Relaxed crystal structures

Zr2SiO6 (I41/a), relaxed in r2SCAN:
{"group": "I4_1/a", "origin": 1, "cell": {"a": 4.901, "c": 31.311}, "sites": [["Zr", "4a", 0, 0, 0], ["Zr", "4b", 0, 0, 0.5], ["Zr", "8e", 0, 0, 0.3346], ["Si", "8e", 0, 0, 0.1655], ["O", "16f", 0.2493, 0.1634, 0.1395], ["O", "16f", 0.8185, 0.2214, 0.1937], ["O", "16f", 0.3178, 0.3082, 0.2202]]}
